Relaxed surfaces of MnTc3V3Ru (R3m)

Miller indices refer to the conventional cell with roughly a = 4.2 Å, c = 20.7 Å. A slab's termination, or an adsorbate's site, needn't be the most stable one. Unless it was free, the lattice is the bulk crystal's, which may come from another functional.

A (0001) slab (2 Mn, 2 Ru, 6 Tc and 6 V atoms, net moment 6.7 μB), relaxed in r2SCAN+rVV10 with the first 6 atoms held:
16
Lattice="4.241 0 0 -2.1205 3.6728 0 0 0 27.4411" pbc="T T F"
V 0 2.449 11.574
Tc 0 0 12.371
Mn 2.12 1.224 13.253
Ru 0 2.449 14.188
V 0 0 14.956
Tc 2.12 1.224 15.875
Ru 0 0 7.438
V 2.12 1.224 8.136
Tc 0 2.449 8.919
V 0 0 9.805
Tc 2.12 1.224 10.615
V 0 2.449 16.753
Tc 0 0 17.551
V 2.12 1.224 18.508
Tc 0 2.449 19.166
Mn 0 0 20.22

A (11-20) slab (5 Mn, 5 Ru, 15 Tc and 15 V atoms, net moment 17.8 μB), relaxed in r2SCAN+rVV10:
40
Lattice="7.3295 0 0 -2.4539 6.9236 0 0 0 23.042" pbc="T T F"
Mn 0.002 0 7.112
V 2.457 3.466 7.342
Tc 4.81 4.266 7.34
Tc 2.512 0.91 7.369
V 4.902 1.731 7.374
Ru 0.078 2.652 7.372
V -0.024 5.185 7.417
Tc 2.363 5.996 7.359
V 3.684 0.014 9.402
Tc 6.072 0.851 9.381
V 1.176 1.709 9.365
Tc 3.627 2.589 9.409
Mn 6.083 3.463 9.408
Tc 1.225 4.333 9.41
V 3.693 5.207 9.358
Ru -1.203 6.081 9.388
Mn 7.309 0.003 11.521
Tc 2.452 0.88 11.521
V 4.937 1.719 11.521
Ru 0.046 2.632 11.521
V 2.461 3.467 11.521
Tc 4.857 4.311 11.521
V -0.056 5.211 11.521
Tc 2.392 6.039 11.521
V 3.684 0.014 13.64
Tc 3.627 2.589 13.633
Mn 6.083 3.463 13.633
Tc 1.225 4.333 13.632
Tc 6.072 0.851 13.661
V 1.176 1.709 13.677
V 3.693 5.207 13.684
Ru -1.203 6.081 13.653
V -0.024 5.185 15.625
Tc 2.512 0.91 15.673
V 4.902 1.731 15.668
Ru 0.078 2.652 15.67
V 2.457 3.466 15.699
Tc 4.81 4.266 15.702
Tc 2.363 5.996 15.682
Mn 0.002 0 15.93

A (01-18) slab (5 Mn, 5 Ru, 15 Tc and 15 V atoms, net moment 18.8 μB), relaxed in r2SCAN+rVV10 with the first 8 atoms held:
40
Lattice="4.241 0 0 0 11.9855 0 0 0 23.1112" pbc="T T F"
V 0 2.935 11.519
Tc 2.12 7.426 11.514
Tc 2.12 10.429 11.524
Mn 0 11.938 11.538
Ru 2.12 1.492 11.597
Tc 2.12 4.465 11.564
V 0 5.966 11.567
V 0 8.969 11.578
Mn 0 5.963 7.138
Tc 2.12 1.425 7.358
Tc 2.12 4.428 7.387
V 0 8.956 7.402
Tc 2.12 10.477 7.398
V 0 11.938 7.387
V 0 2.948 7.478
Ru 2.12 7.515 7.466
Tc 0 1.442 9.402
Mn 2.12 2.968 9.438
V 2.12 5.926 9.351
V 2.12 8.946 9.45
Tc 0 10.424 9.391
V 2.12 11.963 9.427
Ru 0 4.507 9.467
Tc 0 7.458 9.453
Tc 0 4.435 13.639
Tc 0 7.416 13.64
Mn 2.12 8.937 13.632
Tc 0 1.459 13.694
V 2.12 2.976 13.681
V 2.12 5.968 13.747
Ru 0 10.474 13.711
V 2.12 11.916 13.664
V 0 8.934 15.618
Tc 2.12 1.423 15.694
V 0 2.935 15.698
Tc 2.12 4.391 15.677
Ru 2.12 7.513 15.707
Tc 2.12 10.482 15.701
V 0 11.953 15.739
Mn 0 5.949 15.947

A (10-11) slab (3 Mn, 3 Ru, 9 Tc and 9 V atoms, net moment 12.6 μB), relaxed in r2SCAN+rVV10 with the first 10 atoms held:
24
Lattice="4.241 0 0 -2.1205 7.0161 0 0 0 24.9521" pbc="T T F"
Mn 2.12 7.002 10.439
Tc 2.12 4.422 10.896
V 2.12 1.877 11.347
Tc 0 6.348 11.798
V 0 3.849 12.241
Ru 0 1.334 12.687
V 2.12 5.776 13.143
Tc 2.12 3.208 13.598
Mn 2.12 0.626 14.056
Tc 0 5.062 14.513
Tc 0 3.913 7.469
V 0 1.368 7.911
Tc 2.12 5.645 8.222
V 2.12 3.26 8.637
Ru 2.12 0.722 9.006
V 0 5.171 9.493
Tc 0 2.562 9.993
V 0 2.536 14.998
Tc 2.12 6.929 15.463
V 2.12 4.416 15.883
Ru 2.12 1.922 16.312
V 0 6.331 16.645
Tc 0 3.853 17.064
Mn 0 1.198 17.726

A (01-15) slab (4 Mn, 4 Ru, 12 Tc and 12 V atoms, net moment 14.8 μB), relaxed in r2SCAN+rVV10 with the first 12 atoms held:
32
Lattice="4.241 0 0 2.1205 9.2302 0 0 0 25.215" pbc="T T F"
Ru 4.241 5.86 10.743
Mn 2.12 4.348 11.039
Tc 4.241 2.876 11.371
V 2.12 1.468 11.758
Tc 2.12 9.181 12.05
V 4.241 7.772 12.437
Tc 2.12 6.31 12.778
V 4.241 4.811 13.085
Ru 2.12 3.424 13.492
Mn 4.241 1.912 13.788
Tc 2.12 0.441 14.12
V 2.12 8.262 14.507
Tc 4.241 1.923 7.486
V 2.12 0.456 7.76
Mn 4.241 6.722 8.139
Ru 2.12 8.286 8.105
Tc 2.12 5.292 8.71
V 4.241 3.848 9.062
Tc 2.12 2.407 9.272
V 4.241 0.96 9.676
Tc 4.241 8.743 10.033
V 2.12 7.208 10.297
Tc 4.241 6.774 14.799
V 2.12 5.345 15.189
Tc 4.241 3.886 15.517
V 2.12 2.37 15.85
Ru 4.241 1.024 16.181
Mn 4.241 8.794 16.72
Tc 2.12 7.199 16.791
V 4.241 5.84 17.134
Tc 2.12 4.28 17.427
V 4.241 2.889 17.697

A (10-14) slab (4 Mn, 4 Ru, 12 Tc and 12 V atoms, net moment 16.3 μB), relaxed in r2SCAN+rVV10 with the first 16 atoms held:
32
Lattice="4.241 0 0 0 8.4681 0 0 0 25.1026" pbc="T T F"
Ru 2.12 0.043 10.276
Tc 0 2.127 10.3
Tc 2.12 4.194 10.335
Tc 0 6.321 10.328
V 2.12 2.086 11.83
V 0 4.251 11.796
V 2.12 6.379 11.788
Mn 0 8.456 11.816
Ru 0 2.167 13.273
Tc 2.12 4.251 13.296
Tc 0 6.318 13.332
Tc 2.12 8.445 13.325
V 0 0.035 14.785
Mn 2.12 2.112 14.813
V 0 4.21 14.826
V 2.12 6.375 14.792
Tc 2.12 4.162 7.448
Tc 2.12 0.048 7.464
Tc 0 2.054 7.456
Ru 0 6.378 7.47
V 0 4.235 8.737
V 2.12 2.135 8.757
Mn 2.12 6.326 8.76
V 0 8.453 8.768
Ru 2.12 4.288 16.341
Tc 0 6.371 16.346
Tc 0 2.125 16.396
Tc 2.12 8.462 16.387
V 0 0.008 17.72
V 2.12 2.144 17.708
V 2.12 6.386 17.728
Mn 0 4.257 17.932

A (10-10) slab (9 Mn, 9 Ru, 27 Tc and 27 V atoms, net moment 33.5 μB), relaxed in r2SCAN+rVV10 with the first 24 atoms held:
72
Lattice="4.241 0 0 0 20.7254 0 0 0 24.3541" pbc="T T F"
Tc 2.12 2.607 10.953
V 2.12 5.215 10.953
Ru 2.12 7.83 10.953
V 2.12 10.384 10.953
Tc 2.12 12.921 10.953
V 2.12 15.506 10.953
Tc 2.12 18.09 10.953
Mn 2.12 20.711 10.953
V 0 1.689 12.177
Tc 0 4.274 12.177
Mn 0 6.894 12.177
Tc 0 9.516 12.177
V 0 12.124 12.177
Ru 0 14.738 12.177
V 0 17.292 12.177
Tc 0 19.829 12.177
Ru 2.12 0.921 13.401
V 2.12 3.475 13.401
Tc 2.12 6.013 13.401
V 2.12 8.597 13.401
Tc 2.12 11.182 13.401
Mn 2.12 13.802 13.401
Tc 2.12 16.424 13.401
V 2.12 19.032 13.401
Mn 0 0.091 7.217
V 0 10.488 7.439
Tc 0 12.907 7.383
Tc 0 18.073 7.439
Tc 0 2.718 7.477
V 0 5.253 7.473
Ru 0 7.979 7.479
V 0 15.591 7.476
Mn 2.12 6.907 8.398
V 2.12 1.704 8.537
Tc 2.12 4.299 8.51
Tc 2.12 9.587 8.506
V 2.12 12.16 8.464
Ru 2.12 14.79 8.488
V 2.12 17.326 8.494
Tc 2.12 19.841 8.494
Ru 0 0.881 9.736
V 0 3.439 9.736
Tc 0 6.01 9.716
V 0 8.588 9.731
Tc 0 11.195 9.73
Mn 0 13.782 9.721
V 0 19.019 9.691
Tc 0 16.414 9.753
Tc 0 2.611 14.625
V 0 5.227 14.635
Ru 0 7.81 14.636
V 0 10.411 14.624
Tc 0 12.94 14.626
Tc 0 18.118 14.6
Mn 0 20.723 14.611
V 0 15.536 14.674
Tc 2.12 9.488 15.847
V 2.12 12.114 15.845
Ru 2.12 14.69 15.834
V 2.12 1.661 15.876
Tc 2.12 4.228 15.852
Mn 2.12 6.887 15.946
V 2.12 17.253 15.867
Tc 2.12 19.766 15.861
Ru 0 0.951 16.94
V 0 3.391 16.927
Tc 0 5.901 16.922
V 0 8.531 16.88
Tc 0 11.09 16.871
Tc 0 16.495 16.909
V 0 18.963 16.914
Mn 0 13.741 17.142

A (01-12) slab (6 Mn, 6 Ru, 18 Tc and 18 V atoms, net moment 22.4 μB), relaxed in r2SCAN+rVV10 with the first 20 atoms held:
48
Lattice="7.3295 0 0 0 8.482 0 0 0 24.929" pbc="T T F"
Tc 4.849 0 10.725
Tc 1.231 2.12 10.742
Tc 4.849 4.241 10.725
Tc 1.231 6.361 10.742
V 7.286 0 11.589
V 3.689 2.12 11.613
V 7.286 4.241 11.589
V 3.689 6.361 11.613
Tc 2.392 0 12.452
Ru 6.153 2.12 12.486
Tc 2.392 4.241 12.452
Ru 6.153 6.361 12.486
Mn 4.862 0 13.328
V 1.231 2.12 13.34
Mn 4.862 4.241 13.328
V 1.231 6.361 13.34
Tc 0.004 0 14.204
Tc 3.622 2.12 14.187
Tc 0.004 4.241 14.204
Tc 3.622 6.361 14.187
Tc 2.427 0 7.557
Tc 2.427 4.241 7.557
V 4.865 0 8.291
V 1.148 2.12 8.263
V 4.865 4.241 8.291
V 1.148 6.361 8.263
Tc 3.608 2.12 8.994
Tc 3.608 6.361 8.994
Ru 0.031 0 9.091
Ru 0.031 4.241 9.091
Mn 6.078 2.12 9.716
Mn 6.078 6.361 9.716
V 2.429 0 9.89
V 2.429 4.241 9.89
V 2.48 0 15.092
V 6.068 2.12 15.093
V 2.48 4.241 15.092
V 6.068 6.361 15.093
Ru 4.95 0 15.89
Tc 1.176 2.12 15.912
Ru 4.95 4.241 15.89
Tc 1.176 6.361 15.912
V 7.298 0 16.636
V 7.298 4.241 16.636
Mn 3.795 2.12 16.855
Mn 3.795 6.361 16.855
Tc 2.332 0 17.374
Tc 2.332 4.241 17.374

A (11-23) slab (6 Mn, 6 Ru, 18 Tc and 18 V atoms, net moment 23.1 μB), relaxed in r2SCAN+rVV10 with the first 18 atoms held:
48
Lattice="7.3295 0 0 1.2269 7.2424 0 0 0 26.4483" pbc="T T F"
Mn 6.089 3.935 11.06
Ru 7.38 6.2 11.334
V 7.286 1.249 11.56
Tc 1.231 3.517 11.829
V 2.458 5.792 12.084
Tc 2.392 0.836 12.318
V 3.689 3.1 12.594
Tc 4.849 5.387 12.828
Mn 4.862 0.418 13.087
Ru 6.153 2.683 13.361
V 7.286 4.974 13.587
Tc 0.004 -0.001 13.856
V 1.231 2.275 14.111
Tc 2.392 4.562 14.345
V 3.689 6.825 14.621
Tc 3.622 1.87 14.855
Mn 4.862 4.143 15.114
Ru 6.153 6.408 15.389
Ru 1.37 5.82 7.474
V 1.212 0.976 7.691
Tc 2.491 3.301 7.91
V 3.691 5.552 8.113
Tc 3.518 0.564 8.307
V 4.86 2.882 8.597
Tc 6.051 5.14 8.77
Mn 6.06 0.219 8.902
Ru 7.368 2.467 9.286
V 1.146 4.741 9.547
Tc 2.444 7.022 9.821
V 2.45 2.072 10.074
Tc 3.627 4.349 10.302
V 4.936 6.609 10.547
Tc 4.851 1.659 10.776
V 6.052 1.442 15.625
Tc 7.329 3.734 15.887
V 1.247 5.993 16.115
Tc 1.186 1.053 16.356
V 2.473 3.293 16.673
Tc 3.62 5.625 16.88
Mn 3.671 0.61 17.266
Ru 4.943 2.919 17.417
V 6.136 5.19 17.557
Tc 6.207 0.252 17.853
V 7.332 2.542 18.116
Tc 1.184 4.77 18.321
V 2.386 7.066 18.546
Tc 2.263 2.164 18.777
Mn 3.745 4.421 19.184

A (12-38) slab (9 Mn, 9 Ru, 27 Tc and 27 V atoms, net moment 35.7 μB), relaxed in r2SCAN+rVV10 with the first 24 atoms held:
72
Lattice="8.4681 0 0 4.2201 10.3854 0 0 0 24.3968" pbc="T T F"
Ru 2.14 2.607 10.999
Tc 6.291 2.573 10.951
V 6.351 5.195 10.988
V 10.526 5.171 10.954
Tc 6.293 7.77 10.956
Tc 10.567 7.786 10.98
Mn 6.304 10.372 10.965
V 10.567 10.384 10.982
Tc 8.417 0.845 12.18
Tc 4.223 0.862 12.203
Mn 8.428 3.447 12.188
V 4.223 3.459 12.205
Tc 4.167 6.034 12.174
Ru 8.484 6.068 12.222
V 8.402 8.632 12.177
V 4.227 8.656 12.211
V 2.058 1.708 13.401
V 6.351 1.732 13.435
Tc 2.099 4.322 13.427
Tc 6.293 4.306 13.404
Mn 6.304 6.908 13.412
V 10.567 6.92 13.429
Ru 6.36 9.529 13.446
Tc 10.511 9.495 13.398
Mn 8.432 10.288 7.214
Tc 8.332 2.563 7.436
Tc 8.426 7.694 7.415
Ru 4.361 2.562 7.516
V 4.187 5.14 7.468
V 8.465 5.099 7.498
Tc 4.226 7.773 7.489
V 4.196 10.279 7.488
Mn 2.098 3.441 8.392
Tc 2.064 0.811 8.489
Tc 6.357 0.806 8.532
V 6.337 3.42 8.528
Tc 6.299 5.997 8.487
Ru 10.593 6.065 8.527
V 6.382 8.613 8.548
V 10.483 8.615 8.525
V 4.169 1.715 9.723
V 8.494 1.76 9.736
Tc 8.446 4.314 9.742
Tc 4.183 9.522 9.747
Tc 4.202 4.344 9.764
Mn 8.432 6.92 9.762
V 4.217 6.96 9.758
Ru 8.466 9.533 9.76
Tc 4.199 2.563 14.617
Ru 8.436 2.593 14.644
Tc 4.176 7.758 14.637
Tc 8.439 7.764 14.64
Mn 12.647 10.363 14.611
V 8.397 5.134 14.654
V 4.237 5.169 14.692
V 8.451 10.332 14.652
Tc 6.295 0.839 15.861
Tc 2.104 0.912 15.865
V 2.095 3.499 15.871
Ru 6.382 6.104 15.891
Tc 10.521 6.097 15.864
V 6.238 8.669 15.859
V 10.618 8.668 15.896
Mn 6.295 3.459 15.978
V 4.189 1.766 16.924
V 8.447 1.818 16.876
Tc 4.062 4.336 16.932
Tc 8.543 4.317 16.943
V 8.44 6.996 16.912
Tc 8.39 9.504 16.902
Ru 4.247 9.588 16.975
Mn 4.22 7.005 17.181

A (10-17) slab (5 Mn, 5 Ru, 15 Tc and 15 V atoms, net moment 19.9 μB), relaxed in r2SCAN+rVV10 with the first 14 atoms held:
40
Lattice="4.241 0 0 -2.1205 11.0077 0 0 0 25.7556" pbc="T T F"
V 2.12 0.414 10.974
Ru 0 4.914 11.244
V 2.12 9.376 11.56
Tc 2.12 2.82 11.89
V 0 7.302 12.183
Tc 0 0.776 12.476
Mn 2.12 5.28 12.741
Tc 0 9.785 13.004
V 0 3.273 13.279
Ru 2.12 7.773 13.549
V 2.12 1.228 13.865
Tc 0 5.68 14.195
V 2.12 10.161 14.488
Tc 2.12 3.635 14.781
Tc 0 7.929 7.46
V 0 1.721 7.776
Tc 2.12 5.976 8.029
Mn 0 10.533 7.969
Tc 0 4.109 8.459
V 2.12 8.512 8.653
Ru 2.12 2.031 8.94
V 0 6.533 9.267
Tc 2.12 10.992 9.542
V 2.12 4.446 9.841
Tc 0 8.971 10.154
Mn 0 2.449 10.454
Tc 2.12 6.956 10.72
Mn 0 8.133 15.041
Tc 0 1.609 15.325
V 2.12 6.106 15.543
Ru 0 10.647 15.919
V 0 4.078 16.163
Tc 2.12 8.55 16.561
V 2.12 2.001 16.796
Tc 0 6.489 17.121
Mn 0 0.048 17.51
Tc 2.12 4.522 17.528
V 0 8.941 17.768
Ru 0 2.68 17.989
V 2.12 6.817 18.33

A (1 0 -1 16) slab (9 Mn, 9 Ru, 27 Tc and 27 V atoms, net moment 36 μB), relaxed in r2SCAN+rVV10 with the first 24 atoms held:
72
Lattice="4.241 0 0 0 20.7708 0 0 0 24.4287" pbc="T T F"
Ru 2.12 12.995 10.945
V 2.12 0.001 10.979
Tc 2.12 2.576 11.041
V 2.12 5.198 10.967
Tc 2.12 7.773 11.03
Mn 2.12 10.375 11.013
V 2.12 15.56 11.035
Tc 2.12 18.174 10.983
Tc 0 0.867 12.205
V 0 3.465 12.201
V 0 8.662 12.189
Mn 0 13.839 12.234
Ru 0 16.459 12.166
Tc 0 6.04 12.262
Tc 0 11.236 12.251
V 0 19.023 12.257
Tc 2.12 4.331 13.426
V 2.12 6.929 13.422
V 2.12 12.126 13.41
Ru 2.12 19.923 13.388
V 2.12 1.716 13.478
Tc 2.12 9.503 13.484
Tc 2.12 14.7 13.473
Mn 2.12 17.302 13.456
Mn 0 20.653 7.265
Tc 0 7.879 7.441
V 0 10.238 7.424
Ru 0 2.543 7.481
V 0 5.149 7.545
Tc 0 12.924 7.512
V 0 15.433 7.507
Tc 0 18.042 7.53
Mn 2.12 3.462 8.508
Ru 2.12 6.078 8.48
Tc 2.12 11.189 8.524
V 2.12 13.798 8.54
Tc 2.12 0.824 8.596
V 2.12 8.623 8.579
Tc 2.12 16.362 8.567
V 2.12 19.026 8.558
V 0 1.73 9.71
Tc 0 4.328 9.796
Mn 0 6.929 9.803
Ru 0 9.555 9.761
V 0 12.107 9.785
Tc 0 14.714 9.772
V 0 17.333 9.751
Tc 0 19.894 9.81
Ru 0 2.618 14.618
Tc 0 7.787 14.638
V 0 10.358 14.644
V 0 15.565 14.647
V 0 5.169 14.729
Tc 0 12.964 14.686
Tc 0 18.159 14.692
Mn 0 20.756 14.654
Ru 2.12 6.1 15.809
Tc 2.12 0.848 15.917
V 2.12 8.636 15.94
Tc 2.12 11.327 15.884
V 2.12 13.885 15.878
Tc 2.12 16.48 15.941
V 2.12 19.075 15.855
Mn 2.12 3.445 15.973
V 0 1.72 16.94
Tc 0 4.332 16.944
Ru 0 9.602 16.862
V 0 12.246 16.935
Tc 0 14.756 16.947
V 0 17.393 16.953
Tc 0 19.906 17.018
Mn 0 6.999 17.192

A (1 0 -1 10) slab (6 Mn, 6 Ru, 18 Tc and 18 V atoms, net moment 25.4 μB), relaxed in r2SCAN+rVV10 with the first 18 atoms held:
48
Lattice="4.241 0 0 0 14.0574 0 0 0 25.3013" pbc="T T F"
Ru 2.12 8.309 10.801
Tc 0 1.23 10.89
V 0 3.826 11.273
V 2.12 10.819 11.336
Tc 2.12 13.403 11.739
Tc 0 6.35 11.782
V 2.12 1.904 12.187
Mn 0 8.916 12.218
Ru 0 11.508 12.606
Tc 2.12 4.429 12.695
V 2.12 7.024 13.078
V 0 14.018 13.141
Tc 0 2.544 13.544
Tc 2.12 9.549 13.587
V 0 5.103 13.992
Mn 2.12 12.114 14.023
Ru 2.12 0.649 14.411
Tc 0 7.628 14.5
Tc 0 8.752 7.464
V 0 11.281 7.831
V 2.12 4.58 7.891
Tc 2.12 7.06 8.222
Tc 0 13.874 8.309
Mn 0 2.479 8.467
V 2.12 9.538 8.604
Ru 0 5.088 8.986
Tc 2.12 12.04 9.015
V 2.12 0.601 9.495
V 0 7.584 9.519
Tc 2.12 3.139 9.935
Tc 0 10.202 9.95
Mn 2.12 5.728 10.433
V 0 12.79 10.372
V 0 10.197 14.852
V 2.12 3.16 14.965
Tc 2.12 5.744 15.344
Tc 0 12.755 15.449
V 2.12 8.316 15.797
Mn 0 1.262 15.885
Ru 0 3.878 16.225
Tc 2.12 10.828 16.333
V 2.12 13.468 16.608
V 0 6.352 16.729
Tc 2.12 1.978 17.017
Tc 0 8.966 17.063
V 0 11.365 17.461
Mn 2.12 4.583 17.73
Ru 2.12 7.222 17.819

A (02-21) slab (12 Mn, 12 Ru, 36 Tc and 36 V atoms, net moment 46.3 μB), relaxed in r2SCAN+rVV10 with the first 34 atoms held:
96
Lattice="8.482 0 0 -2.1205 13.871 0 0 0 25.5354" pbc="T T F"
Ru 2.12 7.475 10.938
Ru 6.361 7.475 10.938
V 2.12 10.019 11.164
V 6.361 10.019 11.164
Tc 2.12 12.546 11.388
Tc 6.361 12.546 11.388
V 0 1.25 11.616
V 4.241 1.25 11.616
Tc 0 3.825 11.844
Tc 4.241 3.825 11.844
Mn 0 6.435 12.075
Mn 4.241 6.435 12.075
Tc 0 9.046 12.307
Tc 4.241 9.046 12.307
V 0 11.644 12.537
V 4.241 11.644 12.537
Ru 2.12 0.377 12.768
Ru 6.361 0.377 12.768
V 2.12 2.921 12.993
V 6.361 2.921 12.993
Tc 2.12 5.449 13.217
Tc 6.361 5.449 13.217
V 2.12 8.024 13.445
V 6.361 8.024 13.445
Tc 2.12 10.598 13.673
Tc 6.361 10.598 13.673
Mn 2.12 13.208 13.905
Mn 6.361 13.208 13.905
Tc 0 1.949 14.136
Tc 4.241 1.949 14.136
V 0 4.547 14.366
V 4.241 4.547 14.366
Ru 0 7.151 14.597
Ru 4.241 7.151 14.597
Ru 0 7.993 7.565
V 0.001 10.423 7.704
V 4.241 10.34 7.75
Tc 0 12.849 7.825
Tc 4.24 12.84 7.842
V 2.122 1.627 8.162
V 6.36 1.649 8.157
Tc 2.134 4.109 8.334
Tc 6.349 4.127 8.341
Mn 2.243 6.849 8.328
Mn 6.236 6.857 8.324
Tc 2.144 9.465 8.712
Tc 6.338 9.465 8.713
V 2.123 12.028 8.842
V 6.359 12.037 8.845
Ru 4.245 0.745 9.098
Ru -0.004 0.751 9.092
V 0.009 3.295 9.33
V 4.232 3.265 9.33
Tc 0.001 5.759 9.503
Tc 4.24 5.741 9.569
V -0.001 8.315 9.8
V 4.241 8.308 9.78
Tc -0.001 10.944 10.021
Tc 4.242 10.954 10.031
Mn -0.001 13.523 10.236
Mn 4.242 13.519 10.242
Tc 2.119 2.262 10.504
Tc 6.363 2.265 10.504
V 2.106 4.876 10.685
V 6.375 4.869 10.668
V 0.018 9.714 14.83
V 4.224 9.714 14.839
Tc 0.004 12.235 15.048
Tc 4.237 12.237 15.052
V 6.363 0.942 15.327
V 2.119 0.955 15.315
Tc 2.12 3.544 15.476
Tc 6.362 3.521 15.465
Mn 6.363 6.116 15.703
Mn 2.119 6.194 15.894
Tc 6.364 8.711 15.981
Tc 2.118 8.757 15.97
V 2.12 11.316 16.21
V 6.361 11.288 16.172
Ru 0.007 0.007 16.411
Ru 4.235 0.012 16.406
V -0.016 2.542 16.659
V 4.256 2.543 16.66
Tc -0.008 5.039 16.832
Tc 4.247 5.038 16.831
V 4.308 7.649 16.968
V -0.063 7.66 16.966
Tc 4.246 10.195 17.146
Tc -0.006 10.202 17.154
Tc 2.12 1.731 17.638
Tc 6.361 1.7 17.638
Mn 0.005 12.824 17.624
Mn 4.236 12.832 17.626
V 2.119 4.112 17.824
V 6.36 4.232 17.826
Ru 6.359 6.763 18.081

A (11-26) slab (6 Mn, 6 Ru, 18 Tc and 18 V atoms, net moment 24.3 μB), relaxed in r2SCAN+rVV10 with the first 18 atoms held:
48
Lattice="7.3456 0 0 2.4485 8.1063 0 0 0 25.3772" pbc="T T F"
Tc 7.346 0.003 10.894
Tc 1.224 4.015 10.869
V 4.897 0.743 11.348
Mn 6.121 4.766 11.33
Tc 2.449 1.423 11.766
Ru 3.673 5.563 11.819
V 8.57 6.218 12.221
V 7.346 2.226 12.259
Tc 4.897 2.905 12.676
Tc 6.121 7 12.701
Mn 2.449 3.656 13.137
V 3.673 7.74 13.155
Tc 6.121 0.314 13.573
Ru 7.346 4.454 13.626
V 4.897 5.108 14.028
V 3.673 1.116 14.066
Tc 1.224 1.796 14.483
Tc 2.449 5.891 14.509
Tc 7.355 2.262 7.479
Mn 6.215 6.955 7.674
V 5.012 2.92 7.856
Tc 2.47 3.543 8.263
Ru 3.77 7.843 8.337
V 6.178 0.369 8.691
V 7.371 4.368 8.717
Tc 4.928 5.099 9.026
Tc 3.73 1.133 9.066
Mn 2.443 5.883 9.37
V 1.276 1.826 9.534
Tc 6.129 2.536 9.991
Ru 7.352 6.663 9.991
V 3.655 3.362 10.438
V 4.885 7.318 10.405
Mn 6.117 2.545 14.92
V 7.378 6.63 14.942
Tc 4.899 7.338 15.39
Ru 3.646 3.33 15.453
V 7.342 0.025 15.881
V 8.521 4.008 15.903
Tc 4.895 0.674 16.311
Tc 6.076 4.795 16.338
V 3.625 5.575 16.713
Mn 2.454 1.482 16.902
Ru 7.285 2.195 17.126
Tc 8.527 6.232 17.092
V 4.959 2.928 17.441
V 6.034 6.982 17.525
Tc 3.519 7.583 17.912
